Relaxed surfaces of Co3Si (P63/mmc)

Miller indices refer to the conventional cell with roughly a = 5.0 Å, c = 4.0 Å. A slab's termination, or an adsorbate's site, needn't be the most stable one. Unless it was free, the lattice is the bulk crystal's, which may come from another functional.

A (10-10) slab (18 Co and 6 Si atoms, net moment 25.9 μB), relaxed in r2SCAN:
24
Lattice="4.0603 0 0 0 4.9082 0 0 0 25.3927" pbc="T T F"
Si 3.045 0 7.114
Co 3.045 2.454 7.186
Co 1.015 1.186 7.638
Co 1.015 3.722 7.638
Co 3.045 1.202 9.209
Co 3.045 3.706 9.209
Co 1.015 2.454 9.807
Si 1.015 0 9.879
Co 3.045 0 11.295
Si 3.045 2.454 11.306
Co 1.015 1.251 11.953
Co 1.015 3.657 11.953
Co 3.045 1.251 13.44
Co 3.045 3.657 13.44
Co 1.015 0 14.098
Si 1.015 2.454 14.087
Si 3.045 0 15.514
Co 3.045 2.454 15.586
Co 1.015 1.202 16.184
Co 1.015 3.706 16.184
Co 3.045 1.186 17.754
Co 3.045 3.722 17.754
Co 1.015 2.454 18.207
Si 1.015 0 18.278

A (0001) slab (18 Co and 6 Si atoms, net moment 26.8 μB), relaxed in r2SCAN:
24
Lattice="4.9082 0 0 -2.4541 4.2506 0 0 0 24.1706" pbc="T T F"
Si 0 2.834 6.903
Co 1.218 0.703 7.017
Co 3.69 0.703 7.017
Co 2.454 2.844 7.017
Co 0 1.441 9.041
Si 2.454 1.417 9.047
Co -1.206 3.53 9.041
Co 1.206 3.53 9.041
Co 1.24 0.716 11.06
Co 3.668 0.716 11.06
Si 0 2.834 11.07
Co 2.454 2.819 11.06
Co 0 1.432 13.111
Si 2.454 1.417 13.101
Co -1.214 3.535 13.111
Co 1.214 3.535 13.111
Co 1.248 0.721 15.129
Co 3.66 0.721 15.129
Si 0 2.834 15.123
Co 2.454 2.81 15.129
Co 0 1.407 17.154
Co -1.236 3.547 17.154
Co 1.236 3.547 17.154
Si 2.454 1.417 17.268

A (20-21) slab (36 Co and 12 Si atoms, net moment 52.9 μB), relaxed in r2SCAN:
48
Lattice="4.9082 0 0 2.4541 9.1657 0 0 0 23.7653" pbc="T T F"
Co 4.911 3.73 6.956
Si 2.457 3.954 7.058
Co 3.69 8.433 7.096
Co 6.136 8.432 7.096
Co 2.457 1.579 7.184
Si 4.911 1.378 7.282
Co 3.702 5.992 7.323
Co 6.119 5.992 7.323
Co 1.216 2.854 8.894
Co 3.699 2.854 8.895
Si 2.459 7.402 8.911
Co 4.912 7.365 8.912
Co 1.23 0.434 9.157
Co 3.678 0.434 9.156
Si 4.909 4.925 9.195
Co 2.455 5.04 9.22
Co 2.456 1.842 10.784
Si 4.91 1.887 10.793
Co 3.701 6.439 10.811
Co 6.122 6.44 10.811
Co 2.452 8.618 11.012
Co 1.214 4.015 11.121
Co 3.693 4.015 11.121
Si 4.907 8.57 11.06
Co 1.24 0.863 12.644
Co 3.67 0.863 12.644
Si 4.909 5.473 12.705
Co 2.456 5.426 12.754
Si 2.452 2.991 12.973
Co 4.906 3.036 12.981
Co 3.694 7.604 12.955
Co 6.115 7.604 12.955
Co 2.453 9.003 14.545
Co 1.224 4.444 14.609
Co 3.684 4.444 14.61
Si 4.907 9.119 14.57
Co 1.238 2.024 14.871
Co 3.664 2.024 14.87
Si 2.449 6.642 14.854
Co 4.904 6.679 14.853
Co 3.697 8.052 16.442
Co 6.114 8.052 16.443
Si 2.452 3.5 16.483
Co 4.905 3.299 16.581
Si 4.905 0.924 16.707
Co 3.68 5.612 16.67
Co 6.127 5.611 16.67
Co 2.451 1.148 16.809

A (30-31) slab (48 Co and 16 Si atoms, net moment 71.1 μB), relaxed in r2SCAN:
64
Lattice="4.9082 0 0 2.4541 12.9011 0 0 0 24.0888" pbc="T T F"
Si 4.908 1.967 7.029
Co 2.454 1.976 7.066
Co 3.689 12.7 7.125
Co 6.128 12.7 7.125
Co 4.908 8.011 7.683
Co 3.698 10.314 7.702
Co 6.119 10.314 7.702
Si 2.454 8.248 7.753
Co 2.454 5.893 8.236
Co 1.215 3.662 8.268
Co 3.694 3.662 8.268
Si 4.908 5.731 8.348
Co 1.204 1.244 9.033
Co 3.704 1.244 9.033
Co 4.908 11.944 9.052
Si 2.454 11.953 9.053
Co 3.697 7.453 9.721
Co 6.119 7.453 9.721
Si 4.908 9.542 9.703
Co 2.454 9.654 9.725
Co 2.454 2.928 10.318
Co 1.227 5.103 10.324
Co 3.681 5.103 10.324
Si 4.908 2.943 10.389
Si 2.454 0.532 11.033
Co 4.908 0.53 10.995
Co 3.703 11.287 11.054
Co 6.113 11.287 11.054
Si 4.908 6.756 11.729
Co 2.454 6.716 11.767
Co 3.702 8.91 11.757
Co 6.115 8.91 11.757
Co 1.248 2.223 12.332
Co 3.661 2.223 12.332
Co 4.908 4.417 12.322
Si 2.454 4.376 12.36
Co 3.703 12.747 13.035
Co 6.113 12.747 13.035
Co 2.454 10.603 13.094
Si 4.908 10.6 13.056
Si 2.454 8.19 13.7
Co 1.227 6.029 13.764
Co 3.681 6.029 13.764
Co 4.908 8.204 13.771
Co 4.908 1.479 14.364
Si 2.454 1.591 14.386
Co 1.243 3.679 14.368
Co 3.665 3.679 14.368
Si 2.454 12.081 15.036
Co 4.908 12.09 15.037
Co 3.659 9.888 15.056
Co 6.158 9.888 15.056
Si 2.454 5.402 15.741
Co 3.669 7.471 15.821
Co 6.148 7.471 15.821
Co 4.908 5.24 15.853
Si 4.908 2.885 16.336
Co 1.244 0.819 16.387
Co 3.664 0.819 16.387
Co 2.454 3.122 16.406
Co 4.908 9.157 17.023
Co 3.689 11.333 16.964
Co 6.128 11.333 16.964
Si 2.454 9.166 17.06
